Relaxed structures: Fm-3m Ag(100) on Cmcm ZrSi2(010)

8 cells of Ag(100) on 5 of ZrSi2(010), with [010] along [10-2]; the film is strained by +0.8% and +0.3% in the plane and −0.9% along its normal. The learned potential PET-MAD placed the film on the substrate, for up to three pairs of terminations. DFT then relaxed up to 6 Å on each side of the interface, with the rest of the substrate held and the rest of the film rigid, and the same atoms of each slab alone.

The interface (Ag48Si40Zr20), relaxed in r2SCAN+rVV10:
108
Lattice="-7.3272 3.682 0 -3.6636 -7.3641 0 0 0 38.4" pbc="T T F"
Si -4.582 -5.525 6.593
Si -8.246 -1.843 6.593
Si -4.582 -1.843 6.593
Si -0.919 -1.843 6.593
Si -4.582 1.839 6.593
Zr -10.078 -3.683 7.182
Zr -6.414 -3.683 7.182
Zr -2.751 -3.683 7.182
Zr -6.414 -0.001 7.182
Zr -2.751 -0.001 7.182
Si -6.412 -5.522 9.296
Si -2.748 -5.522 9.296
Si -8.245 -3.681 9.299
Si -4.581 -3.681 9.299
Si -6.412 -1.84 9.296
Si -2.748 -1.84 9.296
Si -8.245 0.001 9.299
Si -4.581 0.001 9.299
Si -0.918 0.001 9.299
Si -6.412 1.842 9.296
Zr -4.58 -5.523 11.447
Zr -8.243 -1.841 11.447
Zr -4.58 -1.841 11.447
Zr -0.916 -1.841 11.447
Zr -4.58 1.841 11.447
Si -10.075 -3.682 12.242
Si -6.411 -3.682 12.242
Si -2.748 -3.682 12.242
Si -6.411 0 12.242
Si -2.748 0 12.242
Si -8.243 -3.682 13.783
Si -4.58 -3.682 13.783
Si -8.243 0 13.783
Si -4.58 0 13.783
Si -0.916 0 13.783
Zr -6.411 -5.523 14.578
Zr -2.748 -5.523 14.578
Zr -6.411 -1.841 14.578
Zr -2.748 -1.841 14.578
Zr -6.411 1.841 14.578
Si -4.577 -5.523 16.742
Si -10.076 -3.684 16.74
Si -6.412 -3.68 16.73
Si -2.747 -3.682 16.736
Si -8.242 -1.839 16.733
Si -4.58 -1.842 16.733
Si -0.918 -1.839 16.743
Si -6.41 0 16.73
Si -2.745 0.003 16.74
Si -4.579 1.842 16.738
Zr -4.613 -3.688 18.844
Zr -8.25 -3.646 18.84
Zr -8.208 0.009 18.843
Zr -4.57 -0.033 18.84
Zr -0.915 0.002 18.904
Si -6.436 -5.505 19.56
Si -2.763 -1.863 19.55
Si -10.057 -1.816 19.553
Si -6.384 1.826 19.567
Si -6.409 -1.838 20.067
Ag -4.207 -5.325 21.566
Ag -9.875 -4.043 21.565
Ag -6.825 -3.912 21.581
Ag -4.334 -2.259 21.583
Ag -1.278 -2.027 21.56
Ag -8.48 -1.413 21.584
Ag -5.985 0.237 21.586
Ag -2.938 0.373 21.564
Ag -2.743 -3.673 23.554
Ag -6.408 -1.835 23.627
Ag -0.913 0.007 23.643
Ag -4.575 1.85 23.552
Ag -5.489 -4.606 23.854
Ag -9.168 -2.755 23.854
Ag -3.649 -0.911 23.853
Ag -7.325 0.941 23.853
Ag -3.655 -5.505 25.746
Ag -7.322 -3.673 25.736
Ag -4.575 -2.752 25.734
Ag -1.833 -1.842 25.745
Ag -8.239 -0.912 25.734
Ag -5.492 0.008 25.735
Ag -2.754 0.934 25.744
Ag -6.397 2.765 25.744
Ag -5.491 -4.594 27.734
Ag -2.744 -3.673 27.734
Ag -9.155 -2.753 27.734
Ag -6.407 -1.832 27.734
Ag -3.659 -0.912 27.734
Ag -0.912 0.009 27.734
Ag -7.323 0.929 27.734
Ag -4.575 1.85 27.734
Ag -3.663 -5.516 29.766
Ag -7.327 -3.675 29.766
Ag -4.579 -2.755 29.766
Ag -1.831 -1.834 29.766
Ag -8.242 -0.914 29.766
Ag -5.495 0.007 29.766
Ag -2.747 0.927 29.766
Ag -6.411 2.768 29.766
Ag -5.496 -4.594 31.756
Ag -2.749 -3.674 31.756
Ag -9.16 -2.753 31.756
Ag -6.412 -1.833 31.756
Ag -3.664 -0.912 31.756
Ag -0.917 0.008 31.756
Ag -7.328 0.929 31.756
Ag -4.58 1.849 31.756

The strained slab of Fm-3m Ag(100) alone (Ag48), relaxed in r2SCAN+rVV10:
48
Lattice="-7.3272 3.682 0 -3.6636 -7.3641 0 0 0 24" pbc="T T F"
Ag -3.659 -5.511 6.985
Ag -7.322 -3.669 6.985
Ag -4.575 -2.749 6.985
Ag -1.827 -1.828 6.985
Ag -8.238 -0.908 6.985
Ag -5.491 0.013 6.985
Ag -2.743 0.933 6.985
Ag -6.406 2.774 6.985
Ag -5.49 -4.59 8.979
Ag -2.742 -3.67 8.979
Ag -9.154 -2.749 8.979
Ag -6.406 -1.829 8.979
Ag -3.658 -0.908 8.979
Ag -0.91 0.012 8.979
Ag -7.322 0.933 8.979
Ag -4.574 1.853 8.979
Ag -3.657 -5.511 10.987
Ag -7.321 -3.67 10.987
Ag -4.573 -2.749 10.987
Ag -1.825 -1.829 10.987
Ag -8.236 -0.908 10.987
Ag -5.489 0.012 10.987
Ag -2.741 0.933 10.987
Ag -6.405 2.774 10.987
Ag -5.488 -4.59 13.011
Ag -2.74 -3.67 13.011
Ag -9.151 -2.749 13.011
Ag -6.404 -1.829 13.011
Ag -3.656 -0.908 13.011
Ag -0.908 0.012 13.011
Ag -7.319 0.933 13.011
Ag -4.572 1.853 13.011
Ag -3.659 -5.513 15.043
Ag -7.323 -3.672 15.043
Ag -4.575 -2.752 15.043
Ag -1.828 -1.831 15.043
Ag -8.239 -0.911 15.043
Ag -5.491 0.01 15.043
Ag -2.744 0.93 15.043
Ag -6.407 2.771 15.043
Ag -5.493 -4.591 17.033
Ag -2.745 -3.67 17.033
Ag -9.156 -2.75 17.033
Ag -6.409 -1.829 17.033
Ag -3.661 -0.909 17.033
Ag -0.913 0.011 17.033
Ag -7.324 0.932 17.033
Ag -4.577 1.853 17.033

The interface (Ag48Si40Zr20), relaxed in r2SCAN+rVV10:
108
Lattice="-7.3272 3.682 0 -3.6636 -7.3641 0 0 0 38.4" pbc="T T F"
Si -6.416 -5.528 6.712
Si -2.752 -5.528 6.712
Si -8.241 -3.681 6.714
Si -4.578 -3.681 6.714
Si -6.416 -1.846 6.712
Si -2.752 -1.846 6.712
Si -8.241 0.001 6.714
Si -4.578 0.001 6.714
Si -0.914 0.001 6.714
Si -6.416 1.836 6.712
Zr -4.581 -5.526 8.887
Zr -8.245 -1.844 8.887
Zr -4.581 -1.844 8.887
Zr -0.917 -1.844 8.887
Zr -4.581 1.838 8.887
Si -10.076 -3.684 9.629
Si -6.413 -3.684 9.629
Si -2.749 -3.684 9.629
Si -6.413 -0.002 9.629
Si -2.749 -0.002 9.629
Si -8.243 -3.682 11.187
Si -4.58 -3.682 11.187
Si -8.243 0 11.187
Si -4.58 0 11.187
Si -0.916 0 11.187
Zr -6.411 -5.523 11.982
Zr -2.748 -5.523 11.982
Zr -6.411 -1.841 11.982
Zr -2.748 -1.841 11.982
Zr -6.411 1.841 11.982
Si -4.58 -5.523 14.12
Si -10.075 -3.682 14.119
Si -6.411 -3.682 14.119
Si -2.748 -3.682 14.119
Si -8.243 -1.841 14.12
Si -4.58 -1.841 14.12
Si -0.916 -1.841 14.12
Si -6.411 0 14.119
Si -2.748 0 14.119
Si -4.58 1.841 14.12
Zr -4.575 -0.003 16.249
Zr -8.239 -3.683 16.253
Zr -4.586 -3.681 16.252
Zr -8.243 0.004 16.25
Zr -0.915 -0.006 16.255
Si -6.421 -5.537 17.093
Si -2.751 -5.521 17.074
Si -2.747 -1.85 17.109
Si -6.398 -1.825 17.077
Si -6.407 1.841 17.113
Si -4.593 -5.542 18.649
Si -8.236 -1.814 18.626
Si -4.585 -1.835 18.71
Si -8.237 1.828 18.724
Si -4.557 1.83 18.724
Zr -10.036 -3.663 19.231
Zr -6.417 -3.666 19.229
Zr -2.795 -3.713 19.253
Zr -6.403 0.017 19.262
Zr -2.727 -0.034 19.279
Ag -4.379 -5.969 21.32
Ag -8.609 -1.681 21.29
Ag -8.031 -4.56 21.465
Ag -7.138 2.037 21.504
Ag -5.088 -3.247 21.676
Ag -2.428 -2.364 21.705
Ag -6.007 -0.641 21.9
Ag -3.379 0.272 21.93
Ag -9.785 -3.365 23.417
Ag -3.276 -4.37 23.533
Ag -6.045 -5.169 23.62
Ag -7.074 -2.554 23.608
Ag -7.96 0.256 23.64
Ag -1.427 -0.584 23.67
Ag -5.245 1.291 23.736
Ag -4.215 -1.6 23.823
Ag -4.218 -6.133 25.623
Ag -7.933 -4.292 25.644
Ag -8.849 -1.586 25.619
Ag -6.121 -0.646 25.641
Ag -3.316 0.332 25.64
Ag -5.171 -3.428 25.654
Ag -2.385 -2.503 25.662
Ag -7.014 2.161 25.66
Ag -6.083 -5.234 27.652
Ag -3.335 -4.313 27.652
Ag -9.747 -3.393 27.652
Ag -6.999 -2.472 27.652
Ag -4.251 -1.552 27.652
Ag -1.504 -0.631 27.652
Ag -7.915 0.289 27.652
Ag -5.167 1.21 27.652
Ag -4.255 -6.156 29.684
Ag -7.918 -4.315 29.684
Ag -5.171 -3.395 29.684
Ag -2.423 -2.474 29.684
Ag -8.834 -1.554 29.684
Ag -6.087 -0.633 29.684
Ag -3.339 0.287 29.684
Ag -7.003 2.128 29.684
Ag -6.088 -5.234 31.674
Ag -3.34 -4.314 31.674
Ag -9.752 -3.393 31.674
Ag -7.004 -2.473 31.674
Ag -4.256 -1.552 31.674
Ag -1.509 -0.632 31.674
Ag -7.92 0.289 31.674
Ag -5.172 1.209 31.674

The interface (Ag48Si40Zr20), relaxed in r2SCAN+rVV10:
108
Lattice="-7.3272 3.682 0 -3.6636 -7.3641 0 0 0 38.4" pbc="T T F"
Zr -8.247 -3.683 6.809
Zr -4.583 -3.683 6.809
Zr -8.247 -0.001 6.809
Zr -4.583 -0.001 6.809
Zr -0.92 -0.001 6.809
Si -6.413 -5.526 7.147
Si -2.75 -5.526 7.147
Si -6.413 -1.844 7.147
Si -2.75 -1.844 7.147
Si -6.413 1.838 7.147
Si -4.581 -5.524 8.834
Si -8.244 -1.842 8.834
Si -4.581 -1.842 8.834
Si -0.917 -1.842 8.834
Si -4.581 1.84 8.834
Zr -10.076 -3.684 9.742
Zr -6.413 -3.684 9.742
Zr -2.749 -3.684 9.742
Zr -6.413 -0.002 9.742
Zr -2.749 -0.002 9.742
Si -6.411 -5.523 11.853
Si -2.748 -5.523 11.853
Si -8.243 -3.682 11.855
Si -4.58 -3.682 11.855
Si -6.411 -1.841 11.853
Si -2.748 -1.841 11.853
Si -8.243 0 11.855
Si -4.58 0 11.855
Si -0.916 0 11.855
Si -6.411 1.841 11.853
Zr -4.58 -5.523 13.992
Zr -8.243 -1.841 13.992
Zr -4.58 -1.841 13.992
Zr -0.916 -1.841 13.992
Zr -4.58 1.841 13.992
Si -10.075 -3.682 14.787
Si -6.411 -3.682 14.787
Si -2.748 -3.682 14.787
Si -6.411 0 14.787
Si -2.748 0 14.787
Si -8.246 -3.678 16.317
Si -4.576 -3.676 16.317
Si -8.243 0.002 16.323
Si -4.582 -0.005 16.317
Si -0.913 -0.006 16.317
Zr -6.41 -5.523 17.098
Zr -2.75 -5.524 17.142
Zr -6.409 -1.844 17.141
Zr -2.752 -1.838 17.148
Zr -6.407 1.843 17.146
Si -4.596 -5.455 19.216
Si -6.476 -3.703 19.218
Si -2.672 0.023 19.225
Si -4.552 1.767 19.23
Si -2.702 -3.691 19.279
Si -8.238 -1.799 19.273
Si -6.455 0.007 19.265
Si -8.247 1.799 19.284
Si -10.078 -3.681 19.357
Si -4.588 -1.828 19.36
Ag -4.615 -6.708 21.401
Ag -8.11 -4.248 21.373
Ag -5.134 -3.74 21.369
Ag -3.898 0.145 21.422
Ag -2.58 -2.506 21.554
Ag -9.31 -1.674 21.576
Ag -6.457 -1.09 21.563
Ag -7.061 1.765 21.555
Ag -6.359 -5.469 23.435
Ag -10.024 -3.641 23.549
Ag -3.645 -4.556 23.61
Ag -7.276 -2.75 23.602
Ag -4.527 -1.803 23.55
Ag -1.786 -0.847 23.61
Ag -8.187 0.048 23.601
Ag -5.418 0.966 23.617
Ag -4.538 -6.389 25.567
Ag -8.182 -4.566 25.569
Ag -5.455 -3.647 25.571
Ag -2.707 -2.714 25.574
Ag -9.111 -1.807 25.57
Ag -6.349 -0.882 25.573
Ag -3.603 0.055 25.57
Ag -7.275 1.897 25.576
Ag -6.36 -5.478 27.577
Ag -3.613 -4.558 27.577
Ag -10.024 -3.637 27.577
Ag -7.276 -2.717 27.577
Ag -4.529 -1.796 27.577
Ag -1.781 -0.876 27.577
Ag -8.192 0.045 27.577
Ag -5.445 0.965 27.577
Ag -4.532 -6.401 29.609
Ag -8.196 -4.56 29.609
Ag -5.448 -3.639 29.609
Ag -2.7 -2.719 29.609
Ag -9.112 -1.798 29.609
Ag -6.364 -0.878 29.609
Ag -3.616 0.043 29.609
Ag -7.28 1.884 29.609
Ag -6.365 -5.479 31.599
Ag -3.618 -4.558 31.599
Ag -10.029 -3.638 31.599
Ag -7.281 -2.717 31.599
Ag -4.534 -1.797 31.599
Ag -1.786 -0.876 31.599
Ag -8.197 0.044 31.599
Ag -5.449 0.965 31.599
